Relaxed structures from a DFT study of interstitial As at the Σ5 (210)[001] symmetric tilt grain boundary in diamond-cubic Si

They can include metastable forms and reference structures, such as a clean host or a free molecule. Learned potentials proposed many of the starting structures, and made any amorphous part.

A periodic cell (AsSi144, net moment 0.2 μB), relaxed in r2SCAN:
145
Lattice="8.1664 6.0868 0 -8.1664 6.0868 0 0 0 29.2771" pbc="T T T"
Si -3.214 2.674 0.356
Si 2.233 2.674 0.354
Si -0.49 8.772 0.357
Si -1.4 4.049 1.114
Si 4.048 4.049 1.11
Si 1.321 10.142 1.123
Si -2.733 5.933 1.461
Si 2.717 5.931 1.456
Si -0.011 12.025 1.463
Si 1.269 1.646 2.215
Si -1.454 7.733 2.199
Si 3.988 7.73 2.215
Si -0.104 3.409 2.929
Si -2.821 9.493 2.922
Si 2.617 9.494 2.933
Si -4.148 5.275 3.3
Si 1.301 5.277 3.291
Si 6.742 5.277 3.302
Si -5.5 7.079 3.994
Si -0.051 7.088 3.962
Si 5.388 7.08 3.994
Si -1.461 2.811 4.711
Si -4.175 8.896 4.7
Si 1.258 8.898 4.712
Si -2.816 4.674 5.171
Si 2.642 4.671 5.156
Si -0.095 10.761 5.178
Si -6.877 6.467 5.818
Si -1.431 6.48 5.768
Si 4.012 6.467 5.818
Si -0.065 2.193 6.488
Si -2.781 8.281 6.477
Si 2.656 8.279 6.488
Si -4.165 4.054 7.006
Si 1.301 4.051 6.982
Si -1.438 10.143 7.016
Si -0.053 5.873 7.562
Si -5.529 5.858 7.656
Si 5.357 5.856 7.661
Si -1.438 1.573 8.3
Si -4.154 7.661 8.284
Si 1.285 7.663 8.297
Si -2.788 3.436 8.813
Si 2.664 3.437 8.804
Si -0.059 9.53 8.828
Si -1.401 5.264 9.354
Si 4.014 5.245 9.503
Si -6.865 5.252 9.504
Si -0.082 0.965 10.134
Si -2.752 7.024 10.067
Si 2.626 7.038 10.14
Si 1.289 2.817 10.597
Si -1.449 8.902 10.608
Si 3.979 8.903 10.605
Si -0.054 4.684 11.173
Si -5.49 4.641 11.334
Si 5.391 4.631 11.333
Si -4.008 6.377 11.946
Si 1.297 6.437 12.025
Si 6.748 6.438 12.001
Si 2.79 2.147 12.26
Si -2.866 2.163 12.404
Si -0.097 8.312 12.401
Si -1.453 3.942 12.9
Si 3.996 3.979 13.123
Si 1.257 10.096 13.128
Si -2.647 5.731 13.89
Si 2.649 5.737 13.924
Si -0.039 11.903 13.871
Si 1.55 1.418 14.045
As 0.54 3.518 14.12
Si -1.371 7.661 14.236
Si 3.991 7.653 14.233
Si -3.191 9.044 14.982
Si 2.224 9.079 14.994
Si -1.288 3.621 15.605
Si -4.988 7.653 15.748
Si 0.422 7.712 15.778
Si 5.707 7.702 15.84
Si -3.592 5.743 16.107
Si 7.191 5.895 16.094
Si 1.726 5.821 16.175
Si -2.255 10.146 16.833
Si -4.979 4.014 16.867
Si 0.415 4.1 17.099
Si 1.826 2.246 17.53
Si -0.879 8.382 17.583
Si 4.47 8.317 17.682
Si 0.426 0.403 17.962
Si -2.257 6.494 17.993
Si 3.1 6.457 18.048
Si 4.513 4.671 18.648
Si 1.791 10.774 18.646
Si -0.926 4.745 18.867
Si 3.175 2.858 19.344
Si -2.263 2.872 19.409
Si 0.475 8.956 19.38
Si -0.899 1.005 19.844
Si -3.626 7.095 19.841
Si 1.798 7.085 19.911
Si -4.996 5.289 20.479
Si 5.89 5.286 20.478
Si 0.447 5.32 20.647
Si -3.651 3.479 21.189
Si 1.811 3.471 21.166
Si -0.916 9.57 21.163
Si 0.458 1.608 21.681
Si -2.269 7.707 21.684
Si 3.175 7.702 21.715
Si -6.337 5.893 22.325
Si 4.55 5.891 22.326
Si -0.92 5.921 22.424
Si -2.272 4.09 23
Si 3.19 4.082 22.975
Si 0.463 10.177 22.975
Si -0.915 2.223 23.494
Si -3.633 8.31 23.502
Si 1.801 8.313 23.519
Si -4.989 6.494 24.168
Si 0.451 6.513 24.227
Si 5.899 6.494 24.166
Si -3.616 4.698 24.829
Si 1.835 4.698 24.81
Si -0.884 10.787 24.812
Si 0.483 2.832 25.273
Si -2.234 8.92 25.278
Si 3.202 8.921 25.291
Si -6.367 7.099 25.991
Si -0.929 7.108 26.032
Si 4.521 7.097 25.992
Si -2.278 5.293 26.699
Si 3.169 5.29 26.685
Si 0.448 11.381 26.688
Si -0.875 3.421 27.057
Si 4.57 3.422 27.056
Si 1.845 9.508 27.068
Si -4.965 7.74 27.771
Si 0.481 7.745 27.792
Si 5.922 7.741 27.772
Si -3.696 5.939 28.533
Si 1.755 5.938 28.527
Si 7.199 5.944 28.528
Si -5.026 4.056 28.883
Si 0.422 4.054 28.874
Si -2.299 10.146 28.869

A periodic cell (AsSi144, net moment 0.6 μB), relaxed in r2SCAN:
145
Lattice="8.1664 6.0868 0 -8.1664 6.0868 0 0 0 29.2771" pbc="T T T"
Si -2.803 2.901 0.013
Si 2.642 2.898 0.007
Si -0.082 8.989 0.004
Si -0.996 4.285 0.767
Si 4.448 4.282 0.761
Si 1.72 10.376 0.76
Si -7.782 6.168 1.117
Si -2.339 6.164 1.11
Si 3.11 6.162 1.115
Si 1.658 1.881 1.866
Si -1.073 7.968 1.852
Si 4.376 7.967 1.867
Si 0.285 3.641 2.586
Si -2.441 9.729 2.583
Si 3 9.731 2.572
Si -3.769 5.515 2.945
Si 1.681 5.516 2.95
Si 7.117 5.52 2.949
Si -5.122 7.318 3.649
Si 0.31 7.315 3.625
Si 5.763 7.32 3.65
Si 1.609 9.144 4.326
Si -1.089 3.055 4.363
Si -3.811 9.142 4.362
Si -2.452 4.914 4.821
Si 3.001 4.918 4.83
Si 0.27 11.01 4.824
Si -1.075 6.719 5.446
Si -6.515 6.717 5.468
Si 4.374 6.719 5.471
Si 0.297 2.442 6.148
Si -2.424 8.528 6.144
Si 2.987 8.527 6.091
Si -3.843 4.292 6.624
Si 1.639 4.313 6.66
Si -1.084 10.401 6.657
Si -5.175 6.108 7.306
Si 0.259 6.115 7.282
Si 5.72 6.115 7.315
Si -3.815 7.921 7.947
Si 1.615 7.941 7.9
Si -1.075 1.83 7.962
Si -2.489 3.662 8.424
Si 3.014 3.704 8.471
Si 0.281 9.799 8.475
Si -1.179 5.486 9.037
Si 4.354 5.524 9.148
Si -6.509 5.507 9.156
Si 3.001 7.352 9.693
Si 0.296 1.23 9.799
Si -2.476 7.31 9.783
Si -1.175 9.226 10.228
Si -3.815 3.087 10.271
Si 1.635 3.114 10.265
Si 0.178 4.881 10.824
Si -5.131 4.907 10.993
Si 5.733 4.954 10.977
Si 1.392 6.832 11.279
Si -3.776 6.72 11.683
Si 7.158 6.694 11.68
Si -2.434 2.445 12.038
Si 0.167 8.668 12.004
Si 2.998 2.531 12.076
Si -1.068 4.218 12.741
Si 4.52 4.16 12.831
Si 1.665 10.315 12.785
As 1.515 5.861 13.356
Si -2.341 6.016 13.513
Si -7.755 6.053 13.546
Si 1.746 1.859 13.901
Si -0.931 7.843 13.898
Si 4.568 7.968 13.949
Si 3.656 5.866 14.134
Si -0.018 3.301 14.646
Si 2.684 9.259 14.631
Si -2.705 9.205 14.686
Si 0.981 7.773 15.365
Si -4.583 7.903 15.42
Si -1.794 1.927 15.468
Si -3.253 6.009 15.755
Si 7.636 6.066 15.764
Si 2.414 6.015 16.125
Si -4.536 4.212 16.515
Si -1.755 10.31 16.516
Si 0.971 4.242 16.57
Si -0.366 8.515 17.189
Si 2.308 2.444 17.257
Si -3.117 2.503 17.29
Si -7.269 6.671 17.62
Si -1.814 6.68 17.596
Si 3.732 6.729 17.885
Si -5.913 4.868 18.31
Si -0.443 4.898 18.334
Si 5.049 4.843 18.361
Si 3.672 3.053 19.039
Si 0.946 9.128 19.021
Si -1.759 3.089 19.066
Si -0.421 1.2 19.503
Si -3.137 7.276 19.489
Si 2.31 7.318 19.636
Si -4.528 5.485 20.134
Si 0.926 5.497 20.17
Si 6.398 5.475 20.179
Si -3.169 3.69 20.84
Si 2.276 3.675 20.821
Si -0.428 9.746 20.825
Si 0.925 1.812 21.34
Si -1.797 7.893 21.335
Si 3.662 7.926 21.428
Si -5.873 6.093 21.978
Si -0.431 6.098 22
Si 5.021 6.092 21.999
Si -1.8 4.301 22.648
Si 3.643 4.292 22.634
Si 0.934 10.374 22.638
Si -0.459 2.427 23.148
Si -3.179 8.511 23.144
Si 2.272 8.525 23.208
Si -4.538 6.704 23.823
Si 0.908 6.708 23.84
Si 6.356 6.703 23.837
Si -3.159 4.913 24.476
Si 2.284 4.905 24.466
Si -0.432 10.992 24.465
Si 0.925 3.045 24.931
Si -1.794 9.131 24.928
Si 3.659 9.141 24.969
Si -5.929 7.31 25.643
Si -0.484 7.312 25.652
Si 4.965 7.309 25.655
Si -7.283 5.509 26.345
Si -1.84 5.513 26.349
Si 3.603 5.508 26.343
Si -0.446 3.636 26.709
Si -3.167 9.723 26.705
Si 2.279 9.727 26.729
Si -1.819 1.877 27.434
Si -4.543 7.964 27.425
Si 0.903 7.964 27.431
Si -3.273 6.163 28.176
Si 2.172 6.16 28.178
Si 7.618 6.163 28.179
Si -4.609 4.287 28.539
Si 0.834 4.28 28.529
Si -1.888 10.37 28.524

A periodic cell (AsSi144, net moment 1 μB), relaxed in r2SCAN:
145
Lattice="8.1664 6.0868 0 -8.1664 6.0868 0 0 0 29.2771" pbc="T T T"
Si -0.916 4.272 0.729
Si 4.528 4.283 0.723
Si 1.805 10.361 0.728
Si -7.69 6.161 1.074
Si -2.246 6.157 1.072
Si 3.2 6.164 1.069
Si 1.75 1.871 1.829
Si -0.969 7.958 1.817
Si 4.474 7.959 1.83
Si 0.382 3.636 2.545
Si -2.336 9.729 2.522
Si 3.104 9.725 2.542
Si -3.66 5.506 2.91
Si 1.789 5.506 2.901
Si 7.229 5.508 2.91
Si -5.01 7.312 3.6
Si 0.444 7.313 3.582
Si 5.878 7.312 3.607
Si -0.972 3.042 4.327
Si -3.693 9.139 4.289
Si 1.749 9.131 4.324
Si -2.325 4.908 4.782
Si 3.124 4.911 4.773
Si 0.399 10.999 4.782
Si -6.384 6.704 5.423
Si -0.928 6.701 5.393
Si 4.502 6.703 5.43
Si -2.269 8.526 6.027
Si 0.431 2.429 6.103
Si 3.149 8.516 6.101
Si -3.67 4.293 6.619
Si 1.784 4.293 6.606
Si -0.947 10.386 6.612
Si 0.42 6.102 7.232
Si -5.032 6.1 7.258
Si 5.854 6.1 7.27
Si -3.633 7.912 7.804
Si -0.941 1.814 7.915
Si 1.778 7.901 7.911
Si -2.285 3.683 8.425
Si 3.205 3.668 8.379
Si 0.433 9.771 8.42
Si -6.384 5.489 9.099
Si -0.916 5.495 9.064
Si 4.515 5.49 9.113
Si -2.287 7.332 9.616
Si 3.134 7.293 9.748
Si 0.408 1.198 9.753
Si 1.834 3.03 10.148
Si -3.674 3.064 10.21
Si -0.942 9.166 10.216
Si 0.569 4.867 10.797
Si -5.004 4.876 10.919
Si 5.888 4.88 10.948
Si -3.668 6.745 11.401
Si 1.812 6.698 11.631
Si 7.241 6.687 11.642
Si -2.329 2.471 12.006
Si 3.124 2.475 11.996
Si 0.426 8.594 12.015
Si -0.815 4.207 12.525
Si 4.489 4.233 12.741
Si 1.8 10.351 12.758
Si -2.033 6.142 12.936
Si -7.688 6.041 13.506
Si 3.208 6.037 13.492
Si 1.825 1.835 13.83
Si -0.891 7.952 13.823
Si 4.523 7.947 13.855
Si -0.016 3.249 14.553
As -2.727 4.752 14.609
Si -2.728 9.273 14.609
Si 2.728 9.337 14.664
Si -1.812 1.86 15.363
Si 0.886 7.922 15.387
Si -4.564 7.951 15.395
Si 2.232 6.04 15.712
Si 7.669 6.036 15.725
Si -3.421 6.142 16.283
Si 0.911 4.264 16.46
Si -1.778 10.319 16.477
Si -4.64 4.206 16.693
Si -3.126 2.469 17.212
Si 2.285 2.506 17.202
Si -0.413 8.561 17.222
Si -7.268 6.696 17.587
Si 3.636 6.686 17.576
Si -1.786 6.744 17.818
Si -0.452 4.874 18.299
Si 4.988 4.878 18.27
Si -6.025 4.864 18.42
Si -1.782 3.062 19.008
Si 3.653 3.077 19.002
Si 0.876 9.115 19.07
Si -0.424 1.204 19.469
Si 2.302 7.283 19.465
Si -3.169 7.329 19.602
Si 0.928 5.486 20.119
Si 6.361 5.488 20.104
Si -4.54 5.492 20.154
Si -3.171 3.68 20.792
Si 2.277 3.681 20.798
Si -0.495 9.753 20.839
Si 0.932 1.811 21.307
Si 3.65 7.898 21.303
Si -1.824 7.91 21.414
Si 5.022 6.098 21.948
Si -5.876 6.099 21.985
Si -0.425 6.098 21.96
Si -1.787 4.291 22.599
Si 3.657 4.296 22.605
Si 0.926 10.378 22.611
Si -0.44 2.427 23.117
Si 2.279 8.513 23.115
Si -3.188 8.524 23.191
Si -4.53 6.699 23.824
Si 0.927 6.702 23.795
Si 6.373 6.701 23.788
Si -3.132 4.906 24.435
Si 2.31 4.911 24.436
Si -0.414 10.996 24.445
Si 0.959 3.042 24.894
Si -1.764 9.137 24.928
Si 3.681 9.127 24.89
Si -5.901 7.311 25.636
Si -0.448 7.311 25.618
Si 4.997 7.31 25.611
Si -7.247 5.504 26.317
Si -1.798 5.504 26.308
Si 3.645 5.507 26.307
Si -0.395 3.637 26.675
Si -3.122 9.728 26.695
Si 2.327 9.722 26.673
Si -1.766 1.871 27.388
Si -4.489 7.958 27.401
Si 0.958 7.957 27.388
Si -3.212 6.157 28.145
Si 2.233 6.161 28.143
Si 7.676 6.163 28.148
Si -4.542 4.272 28.488
Si 0.904 4.274 28.489
Si -1.819 10.369 28.495
Si -2.729 2.896 29.247
Si -0.007 8.987 29.241
Si 2.716 2.9 29.254

A periodic cell (AsSi144, net moment 1 μB), relaxed in r2SCAN:
145
Lattice="8.1664 6.0868 0 -8.1664 6.0868 0 0 0 29.2771" pbc="T T T"
Si -2.727 2.935 0.021
Si 2.718 2.937 0.021
Si -0.006 9.026 0.015
Si -0.912 4.305 0.779
Si 4.527 4.314 0.782
Si 1.807 10.394 0.779
Si -7.694 6.187 1.131
Si -2.248 6.185 1.12
Si 3.194 6.19 1.127
Si 1.748 1.896 1.869
Si -0.973 7.983 1.862
Si 4.473 7.983 1.876
Si 0.375 3.651 2.591
Si -2.348 9.739 2.58
Si 3.094 9.739 2.591
Si -3.67 5.518 2.951
Si 1.778 5.52 2.954
Si 7.217 5.517 2.962
Si -5.029 7.317 3.639
Si 0.423 7.32 3.632
Si 5.862 7.317 3.655
Si -3.716 9.135 4.341
Si -0.984 3.043 4.368
Si 1.733 9.132 4.367
Si -2.345 4.902 4.819
Si 3.103 4.906 4.825
Si 0.373 10.989 4.836
Si -0.957 6.694 5.436
Si -6.409 6.696 5.456
Si 4.482 6.697 5.474
Si 0.406 2.415 6.146
Si -2.315 8.501 6.089
Si 3.12 8.502 6.145
Si -3.693 4.275 6.65
Si 1.758 4.275 6.654
Si -0.989 10.355 6.658
Si -5.066 6.073 7.282
Si 0.381 6.077 7.269
Si 5.824 6.077 7.313
Si -3.681 7.88 7.876
Si 1.739 7.87 7.947
Si -0.967 1.787 7.955
Si 3.159 3.645 8.441
Si -2.326 3.642 8.458
Si 0.369 9.716 8.468
Si -6.445 5.441 9.087
Si -0.958 5.451 9.093
Si 4.483 5.462 9.154
Si -2.335 7.255 9.683
Si 0.391 1.16 9.782
Si 3.082 7.256 9.787
Si -3.725 3.029 10.237
Si 1.783 3.017 10.219
Si -0.997 9.076 10.276
Si -5.095 4.844 10.908
Si 0.484 4.846 10.857
Si 5.858 4.803 10.969
Si -3.768 6.713 11.453
Si 7.247 6.557 11.644
Si 1.772 6.652 11.684
Si -2.338 2.293 11.953
Si 3.094 2.492 12.066
Si 0.343 8.479 12.093
Si -0.904 4.013 12.504
Si 4.459 4.274 12.79
Si 1.736 10.295 12.762
Si -2.658 5.413 12.993
Si -7.685 6.018 13.543
Si 3.186 6.088 13.556
Si 1.825 1.819 13.893
Si 4.567 7.966 13.868
Si -0.834 8.125 14.08
Si 0.025 3.271 14.574
Si 2.872 9.481 14.643
Si -2.736 9.414 14.687
As -1.449 5.987 14.844
Si -1.785 1.918 15.396
Si -4.549 8.06 15.453
Si 1.039 8.192 15.515
Si 7.707 6.116 15.775
Si 2.219 6.172 15.768
Si -3.229 6.353 16.271
Si 0.919 4.354 16.48
Si -4.408 4.378 16.585
Si -1.756 10.431 16.564
Si -3.066 2.564 17.236
Si 2.318 2.629 17.261
Si -0.351 8.706 17.334
Si -7.204 6.798 17.621
Si 3.663 6.797 17.615
Si -1.75 6.904 17.964
Si -0.426 4.987 18.339
Si 5.016 5 18.343
Si -5.846 5.001 18.351
Si -1.732 3.157 19.045
Si 3.691 3.188 19.065
Si 1.004 9.291 19.107
Si -0.369 1.298 19.508
Si 2.345 7.396 19.509
Si -3.122 7.47 19.728
Si -4.474 5.603 20.19
Si 0.966 5.593 20.157
Si 6.407 5.598 20.164
Si -3.126 3.773 20.831
Si 2.311 3.79 20.852
Si -0.406 9.887 20.879
Si 0.974 1.908 21.353
Si 3.691 7.995 21.353
Si -1.741 8.045 21.492
Si -5.829 6.194 22.021
Si -0.384 6.193 22.005
Si 5.061 6.194 22.005
Si -1.748 4.38 22.641
Si 3.696 4.391 22.66
Si 0.975 10.484 22.678
Si -0.405 2.512 23.162
Si 2.312 8.601 23.164
Si -3.135 8.63 23.255
Si 0.963 6.784 23.844
Si 6.407 6.788 23.845
Si -4.48 6.789 23.858
Si -3.101 4.982 24.477
Si 2.34 4.99 24.489
Si -0.382 11.082 24.504
Si 0.991 3.117 24.942
Si 3.711 9.204 24.942
Si -1.727 9.223 25.001
Si -5.868 7.38 25.672
Si -0.423 7.378 25.666
Si 5.02 7.38 25.663
Si -7.217 5.576 26.373
Si -1.774 5.568 26.354
Si 3.669 5.574 26.364
Si -0.377 3.695 26.721
Si 2.344 9.782 26.723
Si -3.101 9.793 26.757
Si -1.746 1.929 27.439
Si -4.466 8.014 27.445
Si 0.977 8.013 27.439
Si -3.199 6.205 28.19
Si 2.244 6.211 28.197
Si 7.69 6.215 28.202
Si -4.532 4.321 28.543
Si 0.913 4.323 28.541
Si -1.809 10.424 28.561

A periodic cell (AsSi144, net moment 1 μB), relaxed in r2SCAN:
145
Lattice="8.1664 6.0868 0 -8.1664 6.0868 0 0 0 29.2771" pbc="T T T"
Si 2.739 2.931 -0.002
Si 0.018 9.019 0.005
Si -0.901 4.315 0.749
Si 4.544 4.315 0.759
Si 1.823 10.404 0.757
Si -7.684 6.196 1.108
Si -2.239 6.195 1.109
Si 3.202 6.193 1.105
Si 4.471 7.997 1.848
Si 1.752 1.912 1.857
Si -0.97 7.998 1.861
Si 0.372 3.671 2.572
Si -2.347 9.757 2.581
Si 3.1 9.758 2.578
Si -3.672 5.547 2.946
Si 1.768 5.546 2.939
Si 7.216 5.545 2.943
Si -5.032 7.348 3.643
Si 0.414 7.346 3.646
Si 5.848 7.343 3.632
Si -1.013 3.08 4.341
Si -3.721 9.171 4.359
Si 1.727 9.17 4.357
Si -2.359 4.946 4.827
Si 3.08 4.944 4.817
Si 0.368 11.031 4.823
Si -6.425 6.744 5.462
Si -0.981 6.745 5.466
Si 4.459 6.743 5.455
Si 0.362 2.458 6.121
Si -2.338 8.554 6.144
Si 3.107 8.554 6.144
Si 1.693 4.328 6.626
Si -3.718 4.337 6.662
Si -0.991 10.422 6.656
Si -5.091 6.138 7.308
Si 0.35 6.139 7.313
Si 5.793 6.129 7.294
Si -1.013 1.855 7.938
Si -3.724 7.939 7.95
Si 1.718 7.947 7.952
Si 3.048 3.696 8.423
Si -2.349 3.725 8.478
Si 0.374 9.815 8.476
Si 4.385 5.504 9.082
Si -6.441 5.545 9.154
Si -1 5.539 9.159
Si 0.313 1.232 9.782
Si -2.391 7.331 9.806
Si 3.076 7.332 9.778
Si 1.686 3.104 10.237
Si -1.031 9.189 10.248
Si -3.76 3.133 10.255
Si 5.705 4.863 10.9
Si 0.395 4.934 10.979
Si -5.064 4.956 10.99
Si 7.001 6.684 11.545
Si 1.765 6.733 11.659
Si -3.71 6.753 11.732
Si -2.398 2.551 12.035
Si 0.386 8.617 12.004
Si 3.006 2.525 12.065
Si -1.022 4.329 12.763
Si 4.408 4.275 12.796
Si 1.694 10.408 12.763
Si -8.005 6.031 13.36
Si 3.186 6.118 13.525
Si 1.292 1.95 13.563
Si -2.233 6.147 13.56
Si -0.828 7.994 13.861
Si 4.508 8.008 13.87
As -5.273 6.649 14.418
Si 2.73 9.417 14.638
Si -2.537 9.464 14.597
Si -0.142 3.376 14.702
Si -1.861 1.907 15.421
Si 0.965 8.005 15.414
Si 7.721 6.152 15.715
Si -4.018 8.053 15.706
Si 2.29 6.121 15.755
Si -2.862 6.057 15.929
Si -4.392 4.34 16.502
Si 1.064 4.29 16.498
Si -1.654 10.428 16.523
Si 2.462 2.536 17.206
Si -0.291 8.643 17.247
Si -3.085 2.544 17.266
Si -7.135 6.765 17.542
Si 3.71 6.741 17.617
Si -1.533 6.699 17.746
Si 5.084 4.944 18.297
Si -5.789 4.966 18.284
Si -0.238 4.878 18.383
Si -1.665 3.112 19.022
Si 3.786 3.115 19.028
Si 1.075 9.228 19.021
Si -0.297 1.253 19.453
Si -3.009 7.334 19.501
Si 2.402 7.34 19.499
Si 6.481 5.548 20.113
Si -4.414 5.552 20.121
Si 1.089 5.514 20.196
Si -3.063 3.734 20.8
Si 2.429 3.705 20.846
Si -0.338 9.821 20.797
Si 1.035 1.859 21.314
Si -1.677 7.953 21.339
Si 3.759 7.953 21.325
Si -5.766 6.144 21.965
Si -0.318 6.138 21.983
Si 5.131 6.147 21.96
Si -1.698 4.341 22.618
Si 3.786 4.335 22.643
Si 1.029 10.431 22.614
Si -0.35 2.472 23.124
Si 2.37 8.56 23.132
Si -3.051 8.553 23.155
Si -4.43 6.75 23.811
Si 1.018 6.748 23.821
Si 6.46 6.751 23.808
Si -0.329 11.039 24.448
Si -3.057 4.949 24.451
Si 2.399 4.949 24.454
Si 1.034 3.088 24.911
Si -1.676 9.172 24.935
Si 3.751 9.174 24.919
Si -0.371 7.347 25.643
Si -5.823 7.352 25.63
Si 5.065 7.35 25.628
Si -1.738 5.548 26.331
Si 3.71 5.548 26.334
Si -7.182 5.551 26.329
Si -0.342 3.672 26.69
Si -3.061 9.761 26.703
Si 2.378 9.761 26.697
Si -1.718 1.913 27.412
Si -4.44 8.001 27.416
Si 1.007 8 27.426
Si -3.171 6.197 28.167
Si 2.276 6.194 28.167
Si 7.717 6.197 28.166
Si -4.512 4.318 28.518
Si 0.934 4.315 28.514
Si -1.787 10.404 28.526
Si -2.707 2.932 29.27

A periodic cell (AsSi144, net moment 0.2 μB), relaxed in r2SCAN:
145
Lattice="8.1664 6.0868 0 -8.1664 6.0868 0 0 0 29.2771" pbc="T T T"
Si -0.898 4.328 0.553
Si 4.552 4.321 0.563
Si 1.83 10.405 0.557
Si -7.674 6.199 0.91
Si -2.234 6.205 0.912
Si 3.21 6.201 0.907
Si 4.476 8.005 1.65
Si 1.757 1.918 1.662
Si -0.96 8.005 1.662
Si 0.381 3.684 2.365
Si -2.334 9.766 2.383
Si 3.108 9.766 2.379
Si -3.667 5.558 2.744
Si 1.78 5.553 2.742
Si 7.229 5.553 2.745
Si -5.021 7.359 3.445
Si 0.426 7.356 3.446
Si 5.861 7.353 3.423
Si -1.009 3.1 4.118
Si -3.707 9.18 4.161
Si 1.738 9.18 4.158
Si -2.349 4.964 4.621
Si 3.097 4.953 4.619
Si 0.383 11.043 4.625
Si 4.473 6.758 5.243
Si -6.412 6.759 5.264
Si -0.966 6.756 5.266
Si 0.375 2.486 5.878
Si -2.321 8.567 5.945
Si 3.125 8.566 5.941
Si 1.712 4.334 6.428
Si -3.707 4.356 6.454
Si -0.976 10.437 6.456
Si 0.373 6.147 7.105
Si -5.067 6.16 7.111
Si 5.808 6.15 7.077
Si -1.014 1.905 7.671
Si 1.739 7.956 7.746
Si -3.691 7.956 7.762
Si 3.066 3.702 8.231
Si -2.34 3.76 8.272
Si 0.4 9.826 8.265
Si 4.381 5.531 8.846
Si -6.424 5.555 8.95
Si -0.96 5.55 8.957
Si 0.403 1.329 9.427
Si 3.072 7.344 9.588
Si -2.329 7.356 9.603
Si -3.795 3.176 10.022
Si 1.748 3.128 10.088
Si -0.966 9.228 10.065
Si 5.732 4.896 10.633
Si 0.417 4.941 10.79
Si -5.052 4.994 10.79
As 6.999 6.852 11.124
Si -3.629 6.739 11.488
Si 1.778 6.742 11.488
Si -2.463 2.633 11.811
Si 3.128 2.502 11.862
Si 0.386 8.638 11.877
Si -0.937 4.258 12.593
Si 4.537 4.284 12.584
Si 1.865 10.298 12.622
Si 6.886 5.955 13.309
Si -2.211 6.078 13.346
Si 3.206 6.055 13.322
Si 1.937 1.88 13.744
Si 4.607 7.886 13.705
Si -0.866 7.967 13.703
Si -7.247 5.9 13.862
Si 0.08 3.197 14.435
Si 2.825 9.268 14.469
Si -2.62 9.407 14.463
Si -1.624 1.712 15.143
Si 0.974 7.941 15.218
Si -4.42 8.028 15.261
Si 2.3 6.046 15.561
Si -3.145 6.092 15.566
Si 7.973 6.036 15.914
Si -4.369 4.246 16.311
Si 1.019 4.248 16.314
Si -1.639 10.36 16.38
Si -2.98 2.45 16.975
Si 2.431 2.529 17.084
Si -0.304 8.559 17.057
Si -1.716 6.7 17.418
Si 3.74 6.709 17.397
Si -7.051 6.751 17.676
Si -0.36 4.896 18.108
Si 5.104 4.925 18.136
Si -5.726 4.869 18.155
Si -1.668 3.069 18.81
Si 1.061 9.17 18.837
Si 3.789 3.114 18.861
Si -3.036 7.315 19.3
Si 2.416 7.304 19.287
Si -0.306 1.259 19.427
Si 1.023 5.514 19.931
Si -4.381 5.502 19.974
Si 6.477 5.526 19.967
Si -3.04 3.686 20.617
Si 2.381 3.718 20.635
Si -0.338 9.791 20.617
Si -1.69 7.929 21.136
Si 3.755 7.924 21.131
Si 1.045 1.867 21.221
Si -5.76 6.121 21.793
Si -0.323 6.123 21.775
Si 5.12 6.127 21.797
Si -1.682 4.316 22.433
Si 3.749 4.331 22.443
Si 1.028 10.41 22.43
Si -3.075 8.544 22.944
Si 2.372 8.542 22.939
Si -0.343 2.468 23.002
Si -4.427 6.734 23.631
Si 1.012 6.736 23.619
Si 6.458 6.739 23.636
Si -3.049 4.936 24.259
Si 2.391 4.944 24.271
Si -0.332 11.024 24.262
Si -1.692 9.164 24.727
Si 3.755 9.164 24.724
Si 1.041 3.086 24.763
Si -5.818 7.341 25.45
Si -0.379 7.343 25.439
Si 5.065 7.345 25.448
Si -7.181 5.542 26.139
Si -1.735 5.542 26.139
Si 3.709 5.546 26.144
Si -0.338 3.674 26.523
Si -3.063 9.757 26.505
Si 2.383 9.756 26.501
Si -1.715 1.911 27.227
Si -4.437 7.998 27.23
Si 1.005 7.998 27.222
Si -3.166 6.197 27.973
Si 2.277 6.198 27.972
Si 7.721 6.194 27.974
Si -4.506 4.318 28.321
Si 0.94 4.323 28.333
Si -1.784 10.402 28.326
Si -2.7 2.938 29.077
Si 2.746 2.936 29.085
Si 0.024 9.021 29.08
